Relaxed structures from a DFT study of these cases:
- O on As's site with added H near the interface of Al2O3 on As-terminated In0.5Ga0.5As(001)
- O on As's site near the interface of Al2O3 on As-terminated In0.5Ga0.5As(001)

They can include metastable forms and reference structures, such as a clean host or a free molecule. Learned potentials proposed many of the starting structures, and made any amorphous part.

A periodic cell (Al58As55Ga24H5In24O82, charge +2), relaxed in r2SCAN:
248
Lattice="11.849 0 0 0 11.7451 0 -0.5169 -0.4714 31.2563" pbc="T T T"
As 0.906 0.726 0.225
As 4.136 4.719 0.226
As 7.957 2.075 0.266
As 8.11 7.749 0.261
As 10.639 4.847 0.414
H 5.245 5.74 0.427
As 0.666 6.506 0.51
As 3.456 9.35 0.647
As 9.593 9.708 0.643
In 11.795 2.759 1.548
In 5.79 8.729 1.539
Ga 2.637 11.471 1.593
Ga 8.517 0.011 1.744
In 5.713 2.942 1.676
Ga 2.615 5.723 1.909
Ga 8.996 5.953 1.86
In 11.685 8.62 1.875
As 4.092 1.311 3.001
As 10.078 1.398 3.104
As 7.375 4.427 3.099
As 4.18 7.204 3.177
As 7.242 10.181 3.202
As 1.406 4.115 3.289
As 1.387 10.138 3.297
As 10.126 7.302 3.512
Ga 8.676 2.849 4.543
In 11.58 11.629 4.642
In 5.64 11.67 4.614
Ga 2.837 2.726 4.653
In 5.709 5.727 4.669
In 11.712 5.652 4.746
Ga 2.801 8.648 4.652
Ga 8.642 8.772 4.744
As 7.307 1.38 6.046
As 1.414 1.295 6.111
As 4.156 4.213 6.139
As 10.007 4.246 6.132
As 1.444 7.194 6.142
As 7.274 7.248 6.141
As 4.109 10.166 6.126
As 10.029 10.199 6.184
Ga 8.659 -0.052 7.543
In 11.647 2.774 7.538
Ga 8.675 5.787 7.55
In 5.734 2.765 7.601
Ga 2.788 5.712 7.553
In 5.696 8.713 7.607
In 11.665 8.678 7.569
Ga 2.742 11.587 7.6
As 10.052 1.332 9.042
As 1.389 4.264 9
As 7.314 4.306 9.022
As 4.103 7.193 9.039
As 7.312 10.229 9.027
As 4.12 1.308 9.084
As 10.037 7.238 9.053
As 1.391 10.133 9.088
Ga 8.7 2.853 10.41
In 11.637 -0.132 10.528
Ga 2.709 2.79 10.464
In 5.701 5.739 10.478
In 11.655 5.732 10.454
Ga 2.748 8.627 10.514
Ga 8.7 8.8 10.462
In 5.731 -0.137 10.569
As 7.252 7.325 11.883
As 1.348 1.388 11.99
As 7.412 1.425 11.978
As 10.103 4.179 11.959
As 4.046 4.303 11.951
As 1.349 7.166 11.988
As 4.16 10.048 11.975
As 10.04 10.199 12.047
Ga 8.933 6.01 12.949
In 5.456 2.551 13.192
Ga 2.721 11.538 13.277
Ga 8.752 0.022 13.522
Ga 2.649 5.681 13.474
In 11.605 8.63 13.459
In -0.196 2.785 13.622
In 5.735 8.667 13.592
As 4.063 1.17 14.83
As 1.371 10.197 14.798
As 4.087 7.028 14.903
As 9.883 7.063 14.877
As 7.385 10.297 14.881
As 1.374 4.253 15.115
As 10.018 1.459 15.195
H 8.093 5.119 15.66
O 7.496 4.425 15.985
Ga 2.868 8.803 16.205
Ga 8.741 8.794 16.279
In 5.618 -0.223 16.421
Ga 2.724 2.53 16.404
In 11.535 5.764 16.485
In -0.151 -0.213 16.577
Ga 8.615 3.026 16.729
In 5.535 5.654 16.702
As 0.735 7.972 17.455
As 6.601 7.953 17.504
As 2.084 0.546 17.722
As 4.562 3.46 17.704
H 8.419 0.383 17.773
As 4.631 9.533 17.83
As 7.261 1.362 17.871
As 10.604 9.451 17.868
As 10.021 4.542 18.298
H 1.019 7.66 18.91
Al 3.046 3.951 19.428
O 9.652 -0.233 19.741
O 1.441 4.67 19.745
O 6.889 5.911 19.821
O 0.021 1.972 19.943
Al -0.122 3.754 19.896
Al 6.935 7.868 19.921
Al 1.587 1.049 20.033
Al 8.64 5.733 20.007
O 6.964 9.651 20.161
O 4.592 0.331 20.319
Al 7.473 1.766 20.328
O 8.784 7.506 20.409
Al 10.434 1.066 20.513
O 2.791 2.445 20.469
O 9.161 2.354 20.533
O 3.849 5.17 20.534
Al 8.383 10.678 20.521
O 6.056 2.793 20.738
Al 5.703 10.845 20.728
Al 4.475 1.928 20.818
Al 5.489 5.77 20.885
O 7.196 0.164 21.045
Al 2.158 5.846 21.038
O 5.474 7.542 21.086
O 1.163 -0.117 21.249
O 2.664 7.522 21.405
O 11.175 3.875 21.611
O 8.752 4.975 21.623
O 0.41 6.398 21.591
Al 9.874 8.249 21.678
O -0.276 8.902 21.833
O 9.159 9.873 21.885
Al 9.354 3.341 22.036
Al 4.159 8.332 22.032
O 4.774 10.042 22.058
O 10.531 0.77 22.289
O 6.241 5.147 22.409
Al 1.11 7.866 22.383
Al 0.681 10.417 22.362
O 4.356 2.678 22.513
Al 6.151 3.35 22.482
O 2.011 4.79 22.513
O 7.783 2.558 22.616
Al 0.202 5.017 22.648
Al 2.733 3.281 22.941
Al 7.929 5.914 22.947
O 9.311 7.168 22.999
O 1.97 9.409 23.023
Al 9.753 10.848 23.236
Al 11.421 1.869 23.371
O 1.254 2.455 23.377
Al 4.807 10.985 23.622
O 5.897 0.769 23.731
O 10.098 3.021 23.695
O 4.122 7.72 23.73
O 11.435 10.733 23.813
O 8.492 0.036 24.014
Al 7.487 1.489 24.011
O 1.247 7.314 24.086
O 3.55 0.521 24.159
O 7.108 7.091 24.222
O 6.112 3.162 24.315
O -0.386 5.182 24.334
O 8.309 4.86 24.401
O 6.16 10.041 24.405
Al 4.656 1.933 24.487
O 9.081 9.454 24.536
Al 8.83 7.732 24.634
Al 2.599 8.577 24.574
O 3.256 3.316 24.698
Al 5.417 7.196 24.801
Al 9.965 4.321 24.93
O 3.787 9.968 24.872
O -0.047 1.389 25.044
Al 7.747 10.469 24.992
Al 6.689 4.616 25.142
Al 1.501 2.366 25.29
O 5.14 5.493 25.297
Al 0.822 6.119 25.334
Al -0.132 -0.31 25.411
Al 3.034 -0.307 25.707
O 7.909 1.668 25.808
Al 3.633 4.64 25.874
O 1.366 10.729 25.938
O 2.473 5.893 25.955
O 9.592 6.956 25.957
Al 5.35 9.853 26.023
O 2.471 1.289 26.327
O 4.964 1.956 26.294
O 0.969 3.663 26.297
O 5.354 8.095 26.334
O 2.248 8.427 26.33
O 10.311 0.015 26.49
O 9.866 3.46 26.465
Al 9.546 1.661 26.606
O 7.14 10.261 26.624
Al 6.579 2.309 26.799
O 6.826 4.074 26.782
O 0.302 6.713 26.924
O 4.433 11.105 26.907
Al 10.585 7.548 27.262
O 11.156 9.244 27.271
Al 1.148 9.543 27.351
O 3.536 3.85 27.49
Al 2.153 6.973 27.498
Al 3.515 2.03 27.578
Al 1.107 3.647 28.029
Al 10.639 10.814 28.007
Al 5.222 7.611 28.066
Al 9.704 3.697 28.32
O 3.851 6.514 28.255
Al 7.715 10.004 28.288
O 9.398 1.918 28.379
Al 6.768 4.836 28.376
O 6.605 6.573 28.44
O 8.437 8.447 28.365
O 0.483 11.122 28.377
O 6.922 2.006 28.46
O 1.873 2.127 28.658
O 11.358 4.096 28.725
O 1.692 5.293 28.724
O 1.783 8.436 28.673
Al 4.769 11.207 28.676
O 8.477 4.902 28.779
O 4.715 9.147 28.804
O 9.071 11.1 28.754
O 4.475 1.327 28.931
O 10.351 6.749 28.851
Al 3.632 4.889 29.009
O 6.566 11.154 29.043
Al 8.454 6.847 29.107
Al 8.025 0.791 29.233
O 2.988 11.032 29.205
O 5.443 4.088 29.253
Al 1.562 0.447 29.365
Al -0.077 5.733 29.364
Al 3.067 9.268 29.596
Al 5.689 2.345 29.728
H 9.501 9.439 30.472

A periodic cell (Al58As55Ga24H5In24O82, charge +2), relaxed in r2SCAN:
248
Lattice="11.849 0 0 0 11.7451 0 -0.5169 -0.4714 31.2563" pbc="T T T"
As 0.911 0.689 0.216
As 4.129 4.681 0.223
As 7.966 2.047 0.285
As 8.1 7.704 0.258
As 10.606 4.761 0.4
H 5.234 5.696 0.471
As 0.626 6.434 0.507
As 3.441 9.297 0.635
As 9.581 9.658 0.654
In 5.769 8.675 1.539
In 11.773 2.693 1.557
Ga 2.618 11.408 1.6
In 5.697 2.879 1.677
Ga 8.499 11.697 1.747
Ga 2.584 5.658 1.901
Ga 8.97 5.875 1.85
In 11.664 8.545 1.882
As 4.074 1.246 3.003
As 10.059 1.322 3.112
As 7.353 4.348 3.119
As 4.146 7.14 3.171
As 7.221 10.114 3.206
As 1.382 4.05 3.291
As 1.362 10.07 3.301
As 10.098 7.219 3.506
Ga 8.655 2.75 4.562
In 5.614 11.597 4.618
Ga 2.812 2.656 4.652
In 5.659 5.647 4.663
Ga 2.771 8.574 4.658
Ga 8.607 8.678 4.739
In 11.547 11.547 4.652
In 11.672 5.568 4.751
As 1.387 1.221 6.106
As 7.291 1.266 6.075
As 9.988 4.142 6.146
As 1.406 7.111 6.143
As 7.24 7.148 6.131
As 4.085 10.089 6.131
As 4.118 4.136 6.151
As 9.995 10.099 6.181
Ga 8.61 5.653 7.543
In 5.722 2.692 7.594
In 11.65 2.695 7.567
Ga 2.731 5.626 7.565
In 5.681 8.63 7.595
In 11.62 8.582 7.571
Ga 2.712 11.518 7.593
Ga 8.624 11.543 7.584
As 10.025 1.233 9.028
As 4.077 7.113 9.014
As 9.98 7.106 9.02
As 4.097 1.24 9.059
As 1.357 4.201 9.065
As 7.272 4.209 9.058
As 1.352 10.049 9.072
As 7.298 10.05 9.099
Ga 8.675 2.72 10.43
Ga 2.743 2.733 10.486
In 11.514 5.62 10.487
In 5.63 5.666 10.496
Ga 8.608 8.486 10.531
Ga 2.734 8.556 10.473
In 5.682 11.514 10.523
In 11.593 11.519 10.517
As 1.362 1.304 11.932
As 7.331 1.293 11.916
As 1.338 7.028 11.928
As 9.996 4.089 11.996
As 4.08 4.204 12.038
As 4.123 9.983 11.952
As 9.973 9.999 12.002
As 7.223 7.002 12.064
In 0.118 8.887 13.201
Ga 2.844 -0.128 13.257
Ga 8.694 -0.132 13.379
In 5.808 2.781 13.412
Ga 8.389 5.248 13.439
In -0.179 2.735 13.493
Ga 2.612 5.589 13.489
In 5.707 8.579 13.523
O 7.445 3.861 14.529
As 4.158 1.289 14.778
As 3.86 7.19 14.849
As 7.291 10.253 14.825
As 1.399 10.401 14.821
As 10.059 1.264 14.951
As 1.273 4.22 15.101
As 9.292 6.563 15.292
Ga 8.304 2.758 15.787
Ga 2.766 8.953 16.248
Ga 2.702 2.544 16.345
H 8.46 5.818 16.312
Ga 8.595 8.772 16.257
In 5.581 -0.188 16.398
In -0.241 -0.187 16.64
In 11.472 5.708 16.589
In 5.028 5.981 16.801
As 0.64 8.017 17.381
H 8.453 0.602 17.582
As 4.529 3.599 17.619
As 6.445 8.052 17.569
As 2.034 0.58 17.699
As 7.259 1.543 17.668
As 10.486 9.442 17.803
As 4.536 9.663 17.884
As 10.022 4.505 18.381
H 0.922 7.703 18.835
Al 3.082 4.009 19.434
O 9.67 -0.13 19.677
O 1.489 4.728 19.773
O 6.952 5.981 19.849
Al -0.1 3.839 19.929
Al 1.61 1.107 20.028
O 0.06 2.043 19.962
Al 8.724 5.8 20.02
Al 6.966 7.915 19.954
Al 7.496 1.879 20.2
O 6.994 9.705 20.162
O 4.59 0.382 20.303
O 2.838 2.487 20.419
O 8.813 7.59 20.416
Al 10.449 1.155 20.485
O 9.165 2.428 20.528
O 3.898 5.218 20.538
Al 8.414 10.757 20.461
O 6.073 2.85 20.711
Al 5.718 10.901 20.689
Al 4.499 1.968 20.833
O 7.208 0.266 20.883
Al 5.54 5.82 20.894
Al 2.199 5.893 21.056
O 5.505 7.59 21.107
O 1.206 -0.068 21.241
O 2.691 7.574 21.405
O 0.444 6.436 21.606
O 11.228 3.882 21.676
O 8.801 5.039 21.651
Al 9.891 8.331 21.683
O -0.248 8.953 21.822
O 9.196 9.977 21.844
Al 4.185 8.386 22.035
O 4.807 10.1 22.044
Al 9.37 3.393 22.052
O 10.552 0.846 22.266
O 6.275 5.191 22.419
Al 1.131 7.913 22.383
Al 0.716 10.467 22.35
O 4.381 2.735 22.507
Al 6.181 3.395 22.476
O 2.058 4.853 22.542
O 7.806 2.625 22.629
Al 0.241 5.066 22.675
Al 2.777 3.35 22.981
Al 7.963 5.97 22.962
O 9.338 7.24 23
O 1.998 9.455 23.019
Al 9.786 10.956 23.194
Al 11.453 1.954 23.346
O 1.301 2.512 23.389
Al 4.837 11.036 23.611
O 5.925 0.822 23.706
O 10.104 3.062 23.722
O 4.148 7.767 23.731
O -0.389 10.795 23.785
O 8.515 0.105 23.997
Al 7.508 1.557 24.017
O 1.267 7.367 24.091
O 3.583 0.568 24.161
O 7.137 7.155 24.219
O 6.136 3.201 24.32
O 8.332 4.92 24.426
O -0.359 5.225 24.357
O 6.189 10.101 24.398
Al 4.69 1.973 24.499
O 9.114 9.522 24.513
Al 8.86 7.802 24.632
Al 2.626 8.626 24.572
O 3.304 3.36 24.719
Al 5.448 7.243 24.799
Al 9.985 4.365 24.947
O 3.817 10.013 24.863
O -0.022 1.434 25.02
Al 7.782 10.529 24.976
Al 6.712 4.652 25.154
Al 1.522 2.396 25.298
O 5.17 5.541 25.304
Al 0.843 6.179 25.344
Al -0.108 -0.263 25.389
Al 3.06 -0.271 25.704
O 7.93 1.702 25.821
Al 3.664 4.688 25.89
O 1.387 10.764 25.918
O 2.492 5.931 25.962
O 9.621 7.023 25.954
Al 5.384 9.899 26.015
O 2.497 1.321 26.333
O 4.997 1.976 26.302
O 0.999 3.686 26.314
O 5.381 8.142 26.333
O 2.278 8.467 26.328
O 10.347 0.062 26.486
O 9.886 3.501 26.482
Al 9.572 1.703 26.609
O 7.18 10.301 26.611
Al 6.605 2.337 26.82
O 6.836 4.102 26.792
O 0.327 6.757 26.942
O 4.453 11.131 26.911
Al 10.603 7.597 27.272
O 11.182 9.287 27.276
Al 1.174 9.584 27.344
O 3.572 3.883 27.499
Al 2.183 7.016 27.501
Al 3.543 2.061 27.583
Al 1.134 3.672 28.043
Al 10.676 10.863 28.004
Al 5.248 7.648 28.063
Al 9.727 3.725 28.343
O 3.877 6.548 28.257
Al 7.751 10.036 28.274
O 9.425 1.944 28.386
Al 6.788 4.865 28.384
O 6.627 6.603 28.428
O 8.459 8.474 28.367
O 0.526 11.163 28.364
O 6.951 2.048 28.484
O 1.905 2.155 28.673
O -0.464 4.128 28.729
O 1.722 5.325 28.729
O 1.808 8.476 28.668
Al 4.798 11.232 28.679
O 8.498 4.936 28.779
O 4.742 9.178 28.815
O 9.106 11.127 28.753
O 4.505 1.355 28.932
O 10.372 6.782 28.854
Al 3.657 4.921 29.018
O 6.598 11.183 29.029
Al 8.471 6.871 29.102
Al 8.051 0.814 29.238
O 3.025 11.061 29.231
O 5.467 4.124 29.274
Al -0.045 5.771 29.344
Al 1.596 0.473 29.377
Al 3.093 9.293 29.603
Al 5.708 2.376 29.745
H 9.489 9.402 30.484

A periodic cell (Al58As55Ga24H5In24O82, charge +2), relaxed in r2SCAN:
248
Lattice="11.849 0 0 0 11.7451 0 -0.5169 -0.4714 31.2563" pbc="T T T"
As 0.909 0.715 0.227
As 4.141 4.713 0.226
As 7.958 2.067 0.255
As 8.115 7.739 0.261
As 10.65 4.847 0.416
H 5.251 5.735 0.417
As 0.675 6.508 0.514
As 3.462 9.345 0.641
As 9.601 9.697 0.639
In 11.805 2.755 1.546
In 5.796 8.723 1.538
Ga 2.645 11.465 1.595
Ga 8.524 0.004 1.74
In 5.726 2.936 1.681
Ga 2.624 5.72 1.912
Ga 9.004 5.946 1.864
In 11.692 8.618 1.883
As 4.104 1.303 3.002
As 10.088 1.389 3.1
As 7.391 4.418 3.107
As 4.189 7.2 3.177
As 7.251 10.173 3.201
As 1.416 4.108 3.29
As 1.399 10.134 3.303
As 10.136 7.293 3.516
Ga 8.697 2.836 4.552
In 11.591 11.627 4.646
In 5.653 11.662 4.618
Ga 2.851 2.721 4.654
In 5.717 5.721 4.67
Ga 2.813 8.642 4.66
Ga 8.65 8.762 4.747
In 11.723 5.644 4.752
As 1.431 1.29 6.113
As 7.322 1.37 6.05
As 4.168 4.208 6.142
As 10.034 4.227 6.147
As 1.459 7.182 6.148
As 7.284 7.236 6.143
As 4.126 10.157 6.135
As 10.04 10.191 6.182
Ga 8.673 -0.065 7.55
Ga 8.678 5.761 7.547
In 5.757 2.766 7.603
In 11.695 2.777 7.569
Ga 2.802 5.704 7.566
In 5.715 8.703 7.618
In 11.677 8.67 7.566
Ga 2.761 11.587 7.605
As 10.072 1.329 9.037
As 7.323 4.299 9.044
As 10.043 7.215 9.032
As 7.322 10.225 9.039
As 4.144 1.314 9.085
As 1.449 4.252 9.052
As 4.125 7.178 9.05
As 1.406 10.126 9.082
Ga 8.711 2.828 10.42
In 11.65 5.715 10.443
Ga 8.708 8.765 10.441
In 11.659 -0.131 10.519
Ga 2.812 2.801 10.537
In 5.689 5.712 10.516
Ga 2.76 8.618 10.506
In 5.741 -0.12 10.576
As 7.258 7.309 11.889
As 1.379 1.393 11.975
As 7.428 1.399 11.98
As 10.093 4.179 11.964
As 1.357 7.142 11.961
As 4.163 10.059 11.96
As 10.079 10.138 11.999
As 4.19 4.24 12.104
Ga 8.923 5.996 12.992
Ga 2.767 -0.164 13.271
Ga 8.769 -0.071 13.431
Ga 2.641 5.643 13.439
In 5.834 2.708 13.537
In -0.209 8.61 13.454
In -0.167 2.8 13.582
In 5.76 8.702 13.564
As 4.118 1.223 14.796
As 3.925 7.2 14.806
As 1.348 10.26 14.76
As 9.911 7.086 14.867
As 7.37 10.316 14.892
As 10.108 1.303 15.075
As 1.351 4.267 15.117
O 7.215 3.483 15.32
H 6.506 3.63 15.97
Ga 8.742 8.796 16.244
Ga 2.775 8.908 16.216
In 5.559 -0.214 16.426
Ga 2.722 2.534 16.351
Ga 8.58 2.654 16.45
In 11.466 5.73 16.508
In -0.141 11.492 16.59
In 5.004 6.011 16.81
As 0.696 7.955 17.447
As 6.529 8.004 17.516
As 4.541 3.605 17.628
As 2.087 0.563 17.707
H 8.304 0.184 17.876
As 7.238 1.263 17.926
As 10.573 9.435 17.879
As 4.564 9.58 17.854
As 9.917 4.445 18.218
H 1.027 7.699 18.903
Al 3.028 3.939 19.412
O 1.417 4.653 19.717
O 9.651 -0.255 19.752
Al -0.168 3.749 19.846
O 6.863 5.91 19.806
O 0.008 1.967 19.932
Al 6.914 7.856 19.918
Al 1.571 1.044 20.012
Al 8.617 5.708 19.964
O 6.954 9.637 20.168
O 4.577 0.311 20.332
Al 7.462 1.759 20.384
O 2.796 2.43 20.42
O 8.771 7.485 20.385
Al 10.43 1.051 20.511
O 9.157 2.336 20.526
O 3.825 5.16 20.516
Al 8.372 10.663 20.524
O 6.019 2.778 20.731
Al 5.692 10.825 20.734
Al 4.45 1.9 20.841
Al 5.466 5.762 20.871
Al 2.132 5.835 21.016
O 7.185 0.144 21.064
O 5.451 7.531 21.082
O 1.154 -0.124 21.231
O 2.647 7.507 21.392
O 11.148 3.882 21.575
O 8.721 4.962 21.594
O 0.391 6.393 21.571
Al 9.864 8.227 21.654
O -0.288 8.893 21.816
O 9.147 9.848 21.881
Al 9.345 3.341 22.014
Al 4.137 8.32 22.028
O 4.759 10.025 22.06
O 10.528 0.753 22.285
Al 0.67 10.409 22.346
O 6.217 5.138 22.394
Al 1.096 7.857 22.37
O 4.323 2.671 22.515
Al 6.124 3.346 22.472
O 1.986 4.779 22.493
O 7.758 2.535 22.575
Al 0.177 5.009 22.623
Al 7.911 5.904 22.924
Al 2.711 3.288 22.963
O 9.298 7.152 22.982
O 1.959 9.399 23.009
Al 9.74 10.817 23.235
Al 11.403 1.854 23.369
O 1.235 2.448 23.381
Al 4.791 10.972 23.619
O 5.879 0.761 23.716
O 10.081 3.014 23.673
O 4.104 7.706 23.724
O 11.426 10.715 23.805
O 8.479 0.02 24
Al 7.473 1.473 23.99
O 1.233 7.304 24.072
O 3.536 0.509 24.156
O 7.094 7.079 24.205
O 6.103 3.151 24.299
O -0.399 5.169 24.315
O 8.294 4.847 24.378
O 6.147 10.035 24.402
Al 4.641 1.922 24.482
O 9.068 9.439 24.529
Al 8.817 7.715 24.618
Al 2.583 8.566 24.567
O 3.243 3.311 24.703
Al 5.404 7.184 24.791
Al 9.95 4.314 24.913
O 3.772 9.955 24.867
O -0.072 1.376 25.044
Al 7.735 10.457 24.989
Al 6.679 4.605 25.132
Al 1.478 2.352 25.295
O 5.13 5.481 25.29
Al 0.809 6.108 25.319
Al -0.147 -0.328 25.405
Al 3.021 -0.319 25.704
O 7.897 1.657 25.789
Al 3.623 4.633 25.878
O 2.458 5.88 25.944
O 9.578 6.939 25.943
O 1.353 10.718 25.933
Al 5.338 9.84 26.02
O 2.458 1.278 26.322
O 4.953 1.95 26.286
O 0.95 3.652 26.296
O 5.345 8.081 26.325
O 2.232 8.413 26.322
O 9.852 3.448 26.446
O 10.292 -0.007 26.478
Al 9.536 1.647 26.588
O 7.13 10.247 26.621
Al 6.571 2.296 26.788
O 6.819 4.061 26.771
O 0.288 6.702 26.906
O 4.424 11.097 26.899
Al 10.572 7.531 27.252
O 11.143 9.228 27.262
Al 1.135 9.529 27.346
O 3.52 3.839 27.49
Al 2.134 6.958 27.491
Al 3.501 2.019 27.576
Al 1.094 3.638 28.027
Al 10.625 10.798 27.999
Al 5.211 7.596 28.057
O 3.838 6.499 28.243
Al 9.693 3.684 28.303
Al 7.703 9.989 28.285
O 9.388 1.904 28.36
O 6.912 1.989 28.448
Al 6.76 4.823 28.367
O 6.594 6.559 28.436
O 8.428 8.432 28.359
O 0.467 11.11 28.371
O 1.86 2.115 28.652
O 11.344 4.081 28.719
O 1.675 5.285 28.719
O 1.771 8.422 28.666
O 9.06 11.086 28.749
Al 4.758 11.195 28.67
O 8.468 4.887 28.771
O 10.342 6.734 28.844
O 4.704 9.134 28.791
O 4.465 1.315 28.926
Al 3.623 4.878 29.009
O 6.554 11.14 29.038
Al 8.445 6.834 29.106
Al 8.015 0.778 29.225
O 5.435 4.072 29.241
O 2.975 11.018 29.192
Al 1.549 0.434 29.361
Al -0.095 5.714 29.375
Al 3.057 9.254 29.588
Al 5.683 2.331 29.721
H 9.516 9.421 30.468

A periodic cell (Al58As55Ga24H5In24O82, charge +1, net moment 1 μB), relaxed in r2SCAN:
248
Lattice="11.849 0 0 0 11.7451 0 -0.5169 -0.4714 31.2563" pbc="T T T"
As 0.901 0.733 0.212
As 4.125 4.721 0.217
As 7.941 2.071 0.254
As 8.097 7.747 0.25
As 10.629 4.846 0.407
H 5.232 5.744 0.418
As 0.653 6.509 0.502
As 3.441 9.353 0.638
As 9.578 9.706 0.639
In 11.783 2.758 1.55
In 5.77 8.728 1.545
Ga 2.621 11.473 1.594
Ga 8.504 0.01 1.746
In 5.698 2.946 1.682
Ga 2.6 5.723 1.905
Ga 8.98 5.952 1.855
In 11.667 8.619 1.881
As 4.073 1.315 3.003
As 10.063 1.397 3.104
As 7.359 4.432 3.104
As 4.159 7.204 3.178
As 7.224 10.184 3.202
As 1.389 4.119 3.29
As 1.367 10.144 3.298
As 10.105 7.3 3.512
In 5.622 -0.07 4.622
Ga 8.66 2.848 4.552
Ga 2.816 2.732 4.664
In 5.686 5.733 4.682
Ga 2.78 8.652 4.66
In 11.56 11.631 4.657
In 11.688 5.651 4.756
Ga 8.62 8.77 4.755
As 1.388 1.307 6.121
As 7.288 1.383 6.053
As 4.131 4.22 6.149
As 9.982 4.246 6.14
As 1.418 7.199 6.144
As 4.089 10.173 6.129
As 7.242 7.259 6.155
As 10.002 10.202 6.192
Ga 8.631 -0.054 7.57
In 5.722 2.779 7.615
In 11.622 2.784 7.569
Ga 2.754 5.72 7.57
Ga 8.633 5.777 7.564
In 5.677 8.741 7.636
In 11.635 8.675 7.583
Ga 2.725 11.6 7.609
As 1.36 4.277 9.027
As 4.077 7.206 9.039
As 9.993 7.232 9.048
As 4.106 1.321 9.085
As 10.015 1.344 9.062
As 7.288 4.308 9.058
As 1.363 10.145 9.08
As 7.273 10.261 9.072
In 11.611 -0.126 10.534
Ga 2.713 2.806 10.481
Ga 8.655 2.834 10.476
In 5.644 5.74 10.505
In 11.584 5.724 10.478
Ga 2.719 8.643 10.513
Ga 8.657 8.783 10.474
In 5.721 -0.054 10.637
As 7.214 7.311 11.897
As 1.341 1.395 11.968
As 10.051 4.18 12.009
As 4.024 4.29 11.981
As 1.282 7.194 11.959
As 4.137 10.076 11.956
As 10.009 10.188 12.025
As 7.331 1.509 12.087
Ga 8.817 5.961 13.061
Ga 2.75 -0.148 13.276
Ga 2.576 5.689 13.416
Ga 8.718 0.001 13.49
In 5.636 2.947 13.521
In 11.572 8.65 13.477
In -0.186 2.776 13.616
In 5.703 8.69 13.573
As 4.116 1.239 14.781
O 6.487 4.531 14.794
As 3.927 7.142 14.821
As 1.378 10.227 14.769
As 9.879 7.081 14.884
As 7.368 10.285 14.88
As 10.129 1.294 15.142
As 1.371 4.246 15.116
H 7.273 4.153 15.242
Ga 2.805 8.845 16.222
Ga 8.698 8.762 16.29
In 5.578 -0.225 16.394
Ga 2.758 2.497 16.398
In 5.359 5.667 16.406
In 11.499 5.732 16.473
Ga 8.806 2.854 16.615
In -0.106 11.456 16.597
As 0.706 7.944 17.448
As 6.556 7.87 17.449
As 2.105 0.53 17.738
As 4.58 3.508 17.672
H 8.37 0.219 17.768
As 7.295 1.294 17.822
As 4.633 9.51 17.811
As 10.582 9.42 17.878
As 10.032 4.49 18.298
H 1.025 7.648 18.899
Al 3.065 3.943 19.409
O 9.663 -0.245 19.735
O 1.459 4.655 19.747
O 6.909 5.884 19.812
Al -0.109 3.748 19.892
Al 6.939 7.831 19.87
Al 1.599 1.039 20.035
O 0.033 1.963 19.952
Al 8.66 5.701 19.986
O 6.976 9.615 20.122
O 4.59 0.311 20.314
Al 7.481 1.723 20.252
O 8.798 7.48 20.383
Al 10.44 1.056 20.502
O 9.156 2.329 20.532
O 2.808 2.442 20.478
O 3.862 5.15 20.539
Al 8.388 10.651 20.488
O 6.084 2.758 20.724
Al 5.706 10.812 20.681
Al 4.495 1.91 20.803
Al 5.506 5.745 20.865
O 7.197 0.135 21.012
Al 2.172 5.828 21.031
O 5.486 7.516 21.064
O 1.175 -0.123 21.258
O 2.671 7.508 21.396
O 11.189 3.847 21.617
O 8.768 4.954 21.613
O 0.419 6.381 21.583
Al 9.877 8.231 21.65
O -0.272 8.886 21.819
O 9.161 9.856 21.865
Al 9.358 3.318 22.029
Al 4.176 8.307 22.009
O 4.788 10.018 22.035
O 10.537 0.751 22.28
O 6.255 5.124 22.396
Al 1.115 7.85 22.369
Al 0.683 10.401 22.352
O 4.38 2.657 22.503
Al 6.174 3.325 22.466
O 2.023 4.779 22.512
O 7.801 2.551 22.637
Al 0.213 5 22.639
Al 2.747 3.26 22.901
Al 7.939 5.895 22.926
O 9.314 7.155 22.98
O 1.969 9.395 23.015
Al 9.757 10.84 23.209
Al 11.435 1.86 23.346
O 1.269 2.44 23.354
Al 4.817 10.968 23.596
O 5.909 0.749 23.731
O 10.11 3.001 23.691
O 4.13 7.708 23.713
O 11.435 10.712 23.802
O 8.5 0.019 24.006
Al 7.498 1.471 24.008
O 3.559 0.507 24.139
O 1.256 7.298 24.073
O 7.113 7.071 24.21
O 6.114 3.15 24.309
O -0.381 5.169 24.325
O 8.32 4.851 24.392
O 6.164 10.016 24.385
Al 4.664 1.921 24.467
O 9.084 9.436 24.521
Al 8.835 7.714 24.614
Al 2.606 8.563 24.556
O 3.26 3.302 24.675
Al 5.424 7.185 24.786
Al 9.972 4.303 24.915
O 3.792 9.956 24.854
O -0.029 1.375 25.019
Al 7.75 10.448 24.972
Al 6.694 4.609 25.123
Al 1.515 2.357 25.264
O 5.143 5.483 25.283
Al 0.83 6.103 25.32
Al -0.126 -0.319 25.392
Al 3.039 -0.317 25.686
O 7.914 1.654 25.805
Al 3.637 4.625 25.852
O 2.48 5.881 25.944
O 9.594 6.949 25.946
O 1.37 10.721 25.926
Al 5.351 9.842 26.004
O 2.477 1.279 26.308
O 4.966 1.945 26.28
O 0.977 3.651 26.278
O 5.356 8.084 26.321
O 2.253 8.417 26.314
O 10.324 0.013 26.48
O 9.871 3.449 26.456
Al 9.549 1.652 26.599
O 7.142 10.252 26.606
Al 6.581 2.303 26.783
O 6.829 4.068 26.767
O 0.309 6.703 26.907
O 4.435 11.092 26.891
Al 10.593 7.537 27.245
O 11.159 9.234 27.259
Al 1.153 9.534 27.336
O 3.539 3.842 27.474
Al 2.158 6.965 27.482
Al 3.518 2.021 27.56
Al 1.109 3.639 28.011
Al 10.643 10.806 27.994
Al 5.223 7.604 28.054
O 3.852 6.507 28.245
Al 9.705 3.69 28.311
Al 7.715 10 28.27
O 9.399 1.911 28.372
O 6.922 2.001 28.446
Al 6.769 4.827 28.362
O 6.605 6.564 28.427
O 8.431 8.442 28.359
O 0.487 11.11 28.368
O 1.874 2.118 28.639
O 11.361 4.088 28.712
O 1.693 5.284 28.71
O 1.787 8.428 28.657
O 9.072 11.095 28.736
Al 4.77 11.199 28.66
O 8.477 4.896 28.767
O 10.353 6.741 28.835
O 4.715 9.139 28.794
O 4.475 1.319 28.916
Al 3.633 4.88 28.996
O 6.567 11.148 29.026
Al 8.453 6.841 29.096
Al 8.024 0.786 29.223
O 5.442 4.081 29.24
O 2.99 11.025 29.191
Al 1.563 0.441 29.354
Al -0.077 5.724 29.357
Al 3.067 9.262 29.587
Al 5.689 2.337 29.715
H 9.491 9.44 30.47
